Relaxed structures from a DFT study of an O vacancy near the interface of monoclinic HfO2(001) on amorphous SiO2

They can include metastable forms and reference structures, such as a clean host or a free molecule. Learned potentials proposed many of the starting structures, and made any amorphous part.

A reaction's end (H2Hf50O177Si39), relaxed in HSE06:
268
Lattice="11.4649 0 0 0.1224 11.5557 0 0 0 26.6217" pbc="T T T"
O 0.584 4.092 0.046
O 10.536 1.849 0.097
O 2.916 8.661 0.081
O 7.978 8.854 0.108
O 3.493 11.337 0.09
O 1.25 6.732 0.227
O 6.155 4.162 0.301
O 2.814 2.311 0.5
O 9.665 5.274 0.545
O 0.616 9.302 0.511
O 7.487 0.281 0.596
Hf 5.725 11.415 0.648
O 5.508 7.028 0.732
Hf 3.599 6.79 0.9
Hf 10.025 9.018 0.972
Hf 0.815 2.24 1.22
Hf 7.759 4.503 1.239
Hf 9.151 0.805 1.4
Hf 4.733 3.199 1.379
Hf 0.156 5.59 1.588
Hf 2.434 10.107 1.551
O 3.629 4.926 1.745
Hf 6.848 8.014 1.677
O 1.223 0.326 1.778
O 8.326 2.702 1.806
O 5.869 9.752 1.875
O 10.655 7.358 2.005
O 5.481 1.457 2.344
O 10.147 10.702 2.397
O 0.924 3.781 2.541
O 7.763 6.179 2.459
O 3.302 8.355 2.554
O 10.842 1.753 2.734
O 8.642 8.679 2.716
O 6.318 4.032 2.82
O 1.67 6.27 2.848
O 3.862 10.967 2.794
O 3.554 2.866 3.215
O 10.35 5.127 3.236
O 8.156 0.569 3.268
O 1.266 9.748 3.264
O 5.903 7.595 3.479
Hf 0.233 0.009 3.651
Hf 7.162 2.303 3.677
Hf 2.635 4.633 3.695
Hf 9.514 6.977 3.71
Hf 4.849 9.36 3.742
Hf 3.982 1.067 4.024
Hf 1.782 7.941 4.125
Hf 8.682 10.316 4.095
Hf 10.873 3.363 4.156
Hf 6.331 5.703 4.171
O 1.949 0.804 4.411
O 8.868 3.045 4.508
O 4.336 5.405 4.474
O 6.669 10.043 4.452
O 11.238 7.577 4.569
O 5.873 1.335 5.023
O 10.558 10.571 5.044
O 1.319 3.655 5.099
O 8.231 5.947 5.115
O 3.654 8.269 5.149
O 11.169 1.482 5.341
O 4.394 10.737 5.347
O 6.618 3.797 5.381
O 2.082 6.092 5.418
O 8.966 8.402 5.37
O 3.608 2.062 5.894
O 1.375 8.986 5.915
O 8.293 11.324 5.913
O 10.509 4.395 5.956
O 5.969 6.613 6.04
Hf 1.607 1.755 6.285
Hf 8.493 4.07 6.344
Hf 10.864 8.64 6.341
Hf 6.295 10.98 6.288
Hf 3.942 6.376 6.37
Hf 9.914 0.437 6.714
Hf 5.328 2.772 6.712
Hf 3.114 9.676 6.738
Hf 0.782 5.082 6.786
Hf 7.71 7.369 6.787
O 2.143 11.465 7.043
O 8.986 2.256 7.141
O 4.37 4.549 7.131
O 6.727 9.146 7.098
O 11.321 6.872 7.235
O 10.885 10.297 7.645
O 6.214 1.068 7.651
O 1.655 3.371 7.712
O 8.579 5.671 7.77
O 4.004 7.979 7.753
O 4.793 10.538 7.928
O 0.11 1.304 7.963
O 7.03 3.638 7.988
O 2.455 5.934 8.033
O 9.361 8.212 8.032
O 8.826 0.097 8.513
O 4.285 2.45 8.531
O 2.015 9.324 8.505
O 11.161 4.722 8.621
O 6.673 7.056 8.668
Hf 7.917 1.889 8.905
Hf 5.672 8.827 8.933
Hf 1.094 11.131 8.884
Hf 3.321 4.224 8.964
Hf 10.236 6.53 9.065
Hf 4.704 0.616 9.277
Hf 0.156 2.909 9.382
Hf 7.108 5.226 9.428
Hf 2.488 7.571 9.444
Hf 9.379 9.852 9.364
O 2.706 0.291 9.663
O 7.389 9.559 9.732
O 5.097 4.915 9.832
O 9.638 2.448 9.887
O 0.527 7.121 9.919
O 11.254 10.166 10.205
O 6.583 0.868 10.252
O 2.018 3.203 10.309
O 8.968 5.401 10.409
O 4.421 7.762 10.366
O 7.339 3.315 10.532
O 5.133 10.251 10.51
O 0.472 1.02 10.583
O 2.831 5.617 10.621
O 9.698 7.937 10.722
O 4.314 1.636 11.064
O 2.103 8.844 11.103
O 8.961 10.983 11.14
O 11.245 3.885 11.264
Hf 2.333 1.244 11.532
O 6.714 6.146 11.472
Hf 9.21 3.643 11.604
Hf 4.71 5.942 11.591
Hf 7.056 10.485 11.607
Hf 0.108 8.264 11.713
Hf 6.12 2.227 11.792
Hf 10.625 0.006 11.851
Hf 3.841 9.491 11.888
Hf 1.536 4.615 12.032
O 2.97 11.149 12.329
Hf 8.396 7.043 12.363
O 7.529 8.787 12.373
O 5.01 3.896 12.452
O 1.456 6.866 12.553
O 10.987 9.843 12.699
O 9.605 1.672 12.828
O 7.179 0.7 12.891
O 2.537 2.924 12.868
O 7.589 3.102 13.047
O 4.008 7.706 12.952
O 9.36 4.941 13.115
O 5.422 10.56 13.08
O 0.612 0.613 13.247
O 3.292 5.384 13.235
O 10.457 7.087 13.195
Si 3.997 3.202 13.546
Si 2.728 6.875 13.548
O 4.761 1.674 13.6
Si 8.211 1.737 13.668
O 0.472 4.804 13.674
Si 10.584 5.602 13.968
Si 4.982 0.116 14.22
O 7.917 6.871 14.295
O 1.565 9.752 14.264
Si 0.731 11.177 14.512
O 2.355 7.361 15.029
O 3.828 11.152 15.011
O 3.984 3.663 15.053
O 10.703 10.829 15.106
O 8.12 1.727 15.292
O 6.055 0.3 15.399
Si 1.653 8.727 15.53
O 10.421 5.45 15.582
O 8.984 8.818 15.702
O 1.393 0.271 15.802
Si 8.024 7.494 15.755
O 0.135 8.525 16.004
Si 10.35 9.571 16.079
Si 6.819 1.415 16.267
O 6.556 7.868 16.305
Si 2.869 11.076 16.291
O 5.932 2.765 16.548
Si 4.52 3.593 16.562
O 2.542 9.516 16.634
O 8.569 6.484 16.929
O 4.564 5.121 17.074
Si 9.983 5.741 17.118
O 3.381 2.848 17.418
O 3.416 0.224 17.567
O 2.177 6.305 17.635
O 10.248 10.142 17.568
O 7.156 0.739 17.696
O 11.05 6.74 17.814
O 4.467 7.669 17.801
Si 5.978 8.27 17.75
O 6.236 9.858 17.85
Si 3.762 6.214 17.992
O 9.924 4.505 18.215
Si 3.052 1.591 18.355
O 1.493 1.536 18.712
Si 0.926 6.455 18.654
Si 6.979 11.023 18.688
H 5.797 5.293 19.018
O 6.721 7.643 19.053
Si 10.014 10.501 19.106
O 8.412 10.62 19.341
O 10.681 0.307 19.445
H 3.754 5.813 19.399
O 0.667 5.1 19.505
O 4.005 1.718 19.642
Si 10.736 4.283 19.644
O 1.223 7.671 19.654
Si 0.361 1.357 19.85
Si 6.377 6.305 19.885
O 5.918 11.33 19.862
O 11.054 2.75 19.959
O 10.683 9.361 20.045
O 7.727 5.645 20.41
Si 0.682 8.88 20.547
O 1.801 10.063 20.474
Si 4.824 0.771 20.661
O 9.975 4.758 21.001
O 1.138 0.921 21.223
O 5.408 6.646 21.165
O 5.878 1.677 21.479
O 3.788 11.55 21.525
Si 8.523 5.002 21.637
Si 2.197 11.188 21.588
O 5.253 4.129 21.9
O 7.792 3.603 22.119
O 0.558 8.43 22.097
Si 6.299 2.972 22.329
Si 5.071 5.661 22.398
O 8.525 6.129 22.82
O 3.611 5.817 23.024
O 1.762 10.559 23.036
Si 0.777 9.303 23.434
O 6.092 5.877 23.635
O 6.093 2.467 23.864
Si 7.477 6.587 23.986
O 10.821 9.814 23.98
O 10.173 0.709 24.334
O 1.744 4.746 24.344
O 7.199 8.15 24.252
O 11.326 2.981 24.408
Si 3.276 5.203 24.495
O 8.324 10.415 24.489
O 3.555 1.442 24.572
O 1.362 8.371 24.61
O 10.716 5.47 24.776
Si 9.846 10.776 24.808
Si 4.839 2.44 24.866
O 4.181 3.904 24.862
Si 0.386 4.369 25.06
Si 11.144 1.617 25.204
Si 7.325 9.409 25.284
O 8.129 5.998 25.362
O 3.528 6.245 25.648
O 1.169 1.063 25.678
O 5.988 10.188 25.694
Si 9.692 6.182 25.796
Si 2.806 1.103 25.972
O 10.155 7.686 26.025
Si 1.419 8.212 26.205
O 5.235 1.843 26.341
O 10.005 10.772 26.424

A reaction's end (H2Hf50O177Si39), relaxed in r2SCAN:
268
Lattice="11.4649 0 0 0.1224 11.5557 0 0 0 26.6217" pbc="T T T"
O 10.47 1.817 0.114
O 0.472 4.075 0.068
O 2.862 8.637 0.093
O 7.901 8.813 0.088
O 3.425 11.323 0.085
O 1.145 6.729 0.196
O 6.164 4.162 0.311
O 2.761 2.3 0.513
O 9.575 5.322 0.469
O 0.569 9.305 0.513
O 7.436 0.234 0.633
Hf 5.66 11.397 0.691
O 5.431 7.004 0.76
Hf 3.521 6.775 0.961
Hf 9.972 9.009 0.963
Hf 0.761 2.229 1.227
Hf 7.764 4.479 1.261
Hf 9.108 0.772 1.409
Hf 4.727 3.191 1.39
Hf 2.393 10.096 1.549
Hf 0.106 5.584 1.575
Hf 6.805 7.977 1.673
O 1.177 0.31 1.774
O 8.302 2.672 1.82
O 3.604 4.89 1.752
O 5.841 9.718 1.886
O 10.604 7.345 1.988
O 5.466 1.443 2.367
O 10.121 10.68 2.399
O 0.902 3.771 2.547
O 7.733 6.161 2.471
O 3.28 8.351 2.57
O 10.806 1.742 2.748
O 8.597 8.666 2.716
O 6.285 4.011 2.834
O 1.664 6.27 2.804
O 3.852 10.966 2.771
O 3.539 2.851 3.234
O 10.298 5.104 3.21
O 8.135 0.551 3.294
O 1.242 9.735 3.274
O 5.879 7.577 3.5
Hf 0.208 -0.001 3.658
Hf 7.139 2.288 3.696
Hf 2.612 4.616 3.694
Hf 9.48 6.969 3.708
Hf 4.832 9.348 3.749
Hf 3.97 1.051 4.031
Hf 1.768 7.928 4.128
Hf 8.664 10.294 4.1
Hf 10.855 3.35 4.157
Hf 6.312 5.685 4.178
O 1.934 0.783 4.41
O 8.852 3.034 4.509
O 4.315 5.389 4.475
O 6.65 10.029 4.457
O 11.22 7.556 4.553
O 5.863 1.309 5.04
O 10.547 10.546 5.048
O 1.31 3.632 5.104
O 8.219 5.925 5.119
O 3.647 8.244 5.161
O 11.149 1.467 5.343
O 4.37 10.723 5.348
O 6.6 3.776 5.394
O 2.058 6.077 5.407
O 8.945 8.385 5.371
O 3.597 2.041 5.912
O 1.363 8.968 5.92
O 8.281 11.292 5.934
O 10.499 4.384 5.958
O 5.956 6.586 6.059
Hf 1.593 1.734 6.291
Hf 10.85 8.618 6.341
Hf 6.279 10.959 6.3
Hf 8.481 4.051 6.352
Hf 3.925 6.355 6.377
Hf 9.908 0.411 6.716
Hf 5.321 2.743 6.723
Hf 3.109 9.65 6.746
Hf 0.778 5.059 6.788
Hf 7.703 7.342 6.791
O 2.146 11.445 7.047
O 8.976 2.233 7.133
O 4.369 4.528 7.138
O 6.718 9.12 7.101
O 11.317 6.851 7.225
O 10.889 10.272 7.648
O 6.219 1.045 7.663
O 1.665 3.348 7.72
O 8.584 5.65 7.771
O 4.012 7.954 7.77
O 4.786 10.52 7.938
O 0.109 1.287 7.959
O 7.026 3.625 8.001
O 2.45 5.919 8.033
O 9.357 8.192 8.032
O 8.835 0.08 8.527
O 2.015 9.3 8.508
O 4.293 2.431 8.559
O 11.168 4.705 8.627
O 6.68 7.034 8.69
Hf 7.923 1.872 8.911
Hf 5.68 8.808 8.947
Hf 1.105 11.116 8.889
Hf 3.335 4.211 8.975
Hf 10.243 6.515 9.069
Hf 4.715 0.593 9.3
Hf 0.178 2.89 9.383
Hf 7.122 5.205 9.438
Hf 9.394 9.829 9.362
Hf 2.51 7.556 9.453
O 2.72 0.251 9.69
O 7.405 9.535 9.732
O 9.652 2.438 9.87
O 5.114 4.896 9.857
O 0.541 7.114 9.907
O 11.275 10.129 10.209
O 6.606 0.839 10.259
O 2.051 3.168 10.322
O 8.986 5.376 10.4
O 4.447 7.733 10.396
O 7.349 3.292 10.544
O 5.15 10.231 10.518
O 0.48 0.995 10.563
O 2.846 5.602 10.619
O 9.7 7.923 10.729
O 4.339 1.598 11.105
O 2.129 8.856 11.101
O 8.985 10.955 11.145
O 11.275 3.863 11.262
O 6.74 6.122 11.53
Hf 2.334 1.216 11.563
Hf 9.235 3.625 11.595
Hf 4.735 5.926 11.62
Hf 7.075 10.462 11.611
Hf 0.134 8.261 11.7
Hf 6.15 2.197 11.807
Hf 10.769 11.537 11.843
Hf 3.866 9.476 11.909
Hf 1.591 4.583 12.025
Hf 8.438 7.039 12.391
O 7.54 8.762 12.389
O 3.035 11.145 12.383
O 5.037 3.858 12.477
O 1.488 6.877 12.537
O 11.021 9.836 12.717
O 9.661 1.657 12.801
O 7.23 0.672 12.884
O 2.582 2.9 12.897
O 4.018 7.733 13.019
O 7.633 3.076 13.062
O 9.383 4.942 13.088
O 5.469 10.526 13.085
O 0.718 0.661 13.166
O 3.312 5.403 13.246
O 10.523 7.076 13.155
Si 4.046 3.144 13.582
O 0.516 4.781 13.644
Si 2.725 6.888 13.576
O 4.795 1.618 13.677
Si 8.273 1.705 13.655
Si 10.629 5.589 13.919
Si 5.05 0.044 14.263
O 1.605 9.804 14.274
O 8.159 6.943 14.383
Si 0.859 11.283 14.478
O 4.057 3.701 15.062
O 2.266 7.367 15.055
O 3.962 11.008 15.118
O 10.811 11.046 15.064
O 8.232 1.662 15.278
O 6.189 0.195 15.387
O 10.466 5.397 15.516
Si 1.591 8.763 15.537
O 8.949 9.18 15.553
O 1.558 0.38 15.736
Si 8.315 7.685 15.791
O 11.504 8.643 15.961
Si 10.353 9.808 16.017
Si 6.931 1.334 16.242
Si 2.918 11.059 16.334
O 6.012 2.657 16.472
Si 4.646 3.533 16.549
O 6.859 7.777 16.462
O 2.447 9.535 16.687
Si 10.407 5.889 17.046
O 9.234 7.002 16.98
O 4.909 5.006 17.133
O 3.461 2.831 17.384
O 0.398 6.462 17.509
O 10.246 10.364 17.514
O 3.396 0.209 17.644
O 4.608 7.661 17.63
O 7.263 0.735 17.703
Si 6.116 8.291 17.782
O 6.331 9.883 17.83
O 10.087 4.723 18.166
Si 4.383 6.126 18.196
Si 3.051 1.625 18.361
O 2.808 5.888 18.484
O 1.482 1.665 18.714
Si 7.033 11.046 18.709
Si 1.304 6.344 18.848
Si 10.051 10.591 19.089
O 6.665 7.704 19.212
O 8.453 10.641 19.395
O 10.688 0.398 19.495
O 1.361 7.758 19.605
O 3.991 1.755 19.658
Si 10.686 4.415 19.667
O 0.6 5.255 19.813
O 5.919 11.362 19.836
Si 0.355 1.482 19.87
Si 5.959 6.387 19.888
O 10.752 9.384 19.916
O 11.02 2.873 19.982
O 7.149 5.33 20.212
O 1.806 10.163 20.449
Si 0.737 8.935 20.487
Si 4.812 0.784 20.656
O 9.649 4.884 20.814
O 1.145 1.022 21.232
O 5.218 6.715 21.315
H 2.583 3.396 21.361
Si 8.18 5.029 21.431
O 3.658 0.024 21.539
O 5.846 1.69 21.489
H 2.07 3.911 21.509
Si 2.176 11.264 21.593
O 5.121 4.129 21.984
O 0.568 8.482 22.039
O 7.679 3.628 22.129
Si 6.204 2.983 22.363
Si 4.927 5.658 22.502
O 8.166 6.271 22.503
O 1.708 10.618 23.029
O 3.465 5.795 23.118
Si 0.742 9.334 23.403
O 5.947 5.87 23.741
O 6.045 2.446 23.893
Si 7.344 6.643 23.869
O 10.761 9.8 23.935
O 7.05 8.191 24.207
O 10.106 0.684 24.327
O 11.165 2.985 24.429
O 1.712 4.578 24.413
O 8.258 10.4 24.492
O 3.515 1.439 24.592
Si 3.201 5.145 24.585
O 1.327 8.406 24.591
O 10.737 5.527 24.738
Si 9.788 10.746 24.794
Si 4.805 2.421 24.907
O 4.172 3.895 24.958
Si 0.3 4.342 25.075
O 8.157 6.04 25.135
Si 11.058 1.601 25.209
Si 7.237 9.407 25.278
O 1.104 1.077 25.662
O 3.419 6.213 25.718
Si 9.656 6.231 25.712
O 5.915 10.204 25.714
Si 2.737 1.097 25.976
O 10.114 7.736 25.978
Si 1.362 8.213 26.19
O 5.213 1.823 26.378
O 9.953 10.749 26.414

A reaction's end (H2Hf50O177Si39), relaxed in r2SCAN:
268
Lattice="11.4649 0 0 0.1224 11.5557 0 0 0 26.6217" pbc="T T T"
O 0.581 4.083 0.048
O 10.527 1.843 0.095
O 2.914 8.651 0.083
O 7.967 8.85 0.12
O 3.484 11.325 0.085
O 1.229 6.724 0.213
O 6.141 4.166 0.291
O 2.806 2.3 0.495
O 0.61 9.301 0.509
O 7.479 0.265 0.601
O 9.675 5.27 0.559
O 5.5 7.012 0.746
Hf 5.709 11.407 0.661
Hf 3.588 6.78 0.919
Hf 10.018 9.015 0.976
Hf 0.806 2.236 1.221
Hf 7.753 4.504 1.227
Hf 9.146 0.798 1.395
Hf 4.729 3.19 1.374
Hf 2.431 10.101 1.549
Hf 0.158 5.582 1.588
O 3.618 4.908 1.739
Hf 6.846 8.003 1.685
O 1.215 0.318 1.772
O 8.319 2.701 1.794
O 5.866 9.741 1.88
O 10.656 7.356 2.003
O 5.482 1.448 2.346
O 10.147 10.697 2.396
O 0.929 3.773 2.544
O 7.766 6.17 2.462
O 3.307 8.351 2.558
O 10.831 1.752 2.737
O 8.637 8.676 2.724
O 6.307 4.03 2.816
O 1.68 6.272 2.84
O 3.863 10.968 2.786
O 3.554 2.86 3.223
O 10.356 5.127 3.247
O 8.155 0.569 3.273
O 1.263 9.742 3.267
O 5.907 7.591 3.496
Hf 0.23 0.008 3.653
Hf 7.158 2.305 3.678
Hf 2.634 4.628 3.701
Hf 9.514 6.976 3.714
Hf 4.849 9.359 3.747
Hf 3.985 1.062 4.026
Hf 1.787 7.939 4.127
Hf 8.683 10.314 4.095
Hf 10.873 3.36 4.158
Hf 6.334 5.696 4.172
O 1.948 0.798 4.41
O 6.668 10.046 4.45
O 8.866 3.045 4.505
O 4.335 5.404 4.47
O 11.241 7.571 4.568
O 5.878 1.329 5.026
O 10.562 10.563 5.046
O 1.323 3.648 5.103
O 8.237 5.939 5.12
O 3.66 8.261 5.154
O 11.163 1.479 5.344
O 4.386 10.736 5.349
O 6.612 3.794 5.385
O 2.076 6.089 5.423
O 8.961 8.4 5.373
O 3.606 2.055 5.903
O 1.374 8.985 5.92
O 8.292 11.315 5.923
O 10.509 4.386 5.969
O 5.97 6.598 6.054
Hf 1.603 1.749 6.291
Hf 10.861 8.634 6.344
Hf 6.291 10.975 6.295
Hf 8.489 4.065 6.351
Hf 3.939 6.368 6.379
Hf 9.914 0.43 6.715
Hf 5.327 2.762 6.716
Hf 3.115 9.667 6.742
Hf 0.783 5.075 6.791
Hf 7.712 7.359 6.789
O 2.146 11.461 7.047
O 8.982 2.251 7.14
O 4.366 4.54 7.134
O 6.72 9.134 7.092
O 11.323 6.868 7.237
O 10.888 10.29 7.648
O 6.218 1.061 7.656
O 1.659 3.364 7.718
O 8.586 5.661 7.78
O 4.009 7.971 7.758
O 4.787 10.535 7.934
O 0.107 1.303 7.966
O 7.023 3.636 7.998
O 2.451 5.931 8.044
O 9.357 8.209 8.032
O 8.831 0.098 8.522
O 4.283 2.443 8.544
O 2.013 9.316 8.51
O 11.163 4.721 8.638
O 6.677 7.05 8.683
Hf 7.918 1.887 8.913
Hf 5.671 8.822 8.94
Hf 1.095 11.129 8.89
Hf 3.32 4.22 8.977
Hf 10.238 6.531 9.072
Hf 4.704 0.611 9.287
Hf 0.163 2.906 9.389
Hf 7.107 5.22 9.439
Hf 9.384 9.847 9.361
Hf 2.495 7.569 9.451
O 2.707 0.273 9.681
O 7.391 9.56 9.72
O 5.095 4.907 9.841
O 9.64 2.449 9.891
O 0.531 7.121 9.924
O 11.261 10.152 10.211
O 6.588 0.858 10.257
O 2.027 3.189 10.319
O 8.972 5.411 10.436
O 4.428 7.75 10.374
O 7.336 3.311 10.547
O 5.134 10.247 10.513
O 0.466 1.013 10.574
O 2.826 5.613 10.637
O 9.695 7.949 10.714
O 4.314 1.626 11.083
O 2.108 8.86 11.11
O 8.96 10.984 11.138
O 11.253 3.876 11.285
O 6.71 6.128 11.483
Hf 2.318 1.235 11.552
Hf 9.214 3.637 11.622
Hf 4.707 5.933 11.612
Hf 7.057 10.478 11.606
Hf 0.112 8.274 11.714
Hf 10.619 0.007 11.847
Hf 6.124 2.215 11.801
Hf 3.85 9.49 11.897
Hf 1.544 4.612 12.052
Hf 8.41 7.029 12.33
O 7.533 8.77 12.352
O 3.001 11.157 12.364
O 5.004 3.876 12.473
O 1.462 6.891 12.565
O 10.976 9.849 12.711
O 9.614 1.671 12.836
O 7.189 0.689 12.899
O 2.535 2.918 12.886
O 4.023 7.718 12.968
O 7.585 3.098 13.068
O 9.38 4.916 13.138
O 5.447 10.539 13.084
O 0.647 0.649 13.201
O 10.464 7.082 13.172
O 3.294 5.402 13.256
O 4.745 1.634 13.633
Si 4 3.162 13.567
Si 2.732 6.897 13.564
Si 8.216 1.731 13.68
O 0.491 4.819 13.7
Si 10.593 5.613 13.979
Si 4.992 0.072 14.242
O 7.963 6.865 14.269
O 1.575 9.799 14.258
Si 0.778 11.247 14.496
O 2.355 7.404 15.044
O 3.881 11.017 15.05
O 3.98 3.652 15.067
O 10.749 10.921 15.104
O 8.135 1.714 15.307
O 6.068 0.287 15.416
Si 1.61 8.761 15.518
O 10.426 5.49 15.596
O 8.946 8.934 15.588
O 1.478 0.375 15.744
Si 8.042 7.569 15.695
O 11.533 8.526 15.906
Si 10.332 9.629 16.014
O 6.551 7.911 16.199
Si 6.829 1.407 16.281
Si 2.879 11.09 16.3
O 5.948 2.767 16.554
Si 4.544 3.614 16.57
O 2.406 9.574 16.683
O 8.614 6.634 16.922
O 4.613 5.162 17.043
Si 9.993 5.827 17.126
O 3.407 2.9 17.458
O 10.232 10.144 17.527
O 3.456 0.256 17.553
O 2.179 6.255 17.617
O 4.382 7.768 17.554
Si 5.931 8.258 17.64
O 7.161 0.727 17.711
O 11.085 6.8 17.826
Si 3.778 6.293 17.887
O 6.269 9.82 17.857
O 9.899 4.589 18.225
Si 3.078 1.614 18.36
O 1.513 1.541 18.7
Si 0.953 6.461 18.659
Si 6.99 11 18.694
O 6.544 7.466 18.916
Si 10.031 10.487 19.076
H 5.84 5.014 19.174
H 3.902 6.032 19.32
O 8.429 10.597 19.345
O 10.701 0.294 19.417
O 0.665 5.112 19.512
Si 10.724 4.306 19.639
O 4.028 1.723 19.651
O 1.301 7.675 19.651
Si 0.363 1.369 19.825
O 11.033 2.756 19.897
Si 6.341 6.19 19.875
O 5.916 11.302 19.863
O 10.718 9.336 19.991
O 7.78 5.76 20.423
Si 0.717 8.885 20.526
O 1.815 10.09 20.463
Si 4.839 0.762 20.667
O 9.981 4.753 21.018
O 1.133 0.949 21.211
O 5.399 6.591 21.164
O 3.667 0.01 21.538
O 5.908 1.656 21.481
Si 8.526 5.036 21.642
Si 2.193 11.215 21.587
O 5.199 4.088 21.925
O 7.763 3.638 22.089
O 0.573 8.442 22.079
Si 6.292 2.966 22.331
Si 5.054 5.63 22.412
O 8.535 6.124 22.863
O 3.601 5.824 23.043
O 1.746 10.582 23.034
Si 0.773 9.31 23.426
O 6.091 5.832 23.644
O 6.105 2.462 23.872
Si 7.462 6.563 24.014
O 10.808 9.801 23.972
O 10.154 0.699 24.328
O 7.167 8.125 24.277
O 11.315 2.974 24.405
O 1.736 4.741 24.35
Si 3.268 5.197 24.511
O 8.309 10.395 24.492
O 3.558 1.433 24.569
O 1.363 8.374 24.601
O 10.703 5.464 24.779
Si 9.834 10.763 24.805
Si 4.843 2.432 24.87
O 4.178 3.896 24.87
Si 0.375 4.361 25.062
Si 11.133 1.604 25.197
Si 7.306 9.396 25.296
O 8.11 5.978 25.401
O 1.159 1.041 25.661
O 3.524 6.24 25.664
O 5.97 10.183 25.703
Si 9.685 6.177 25.807
Si 2.792 1.09 25.963
O 10.138 7.691 26.016
Si 1.415 8.209 26.199
O 5.242 1.834 26.346
O 9.999 10.767 26.423
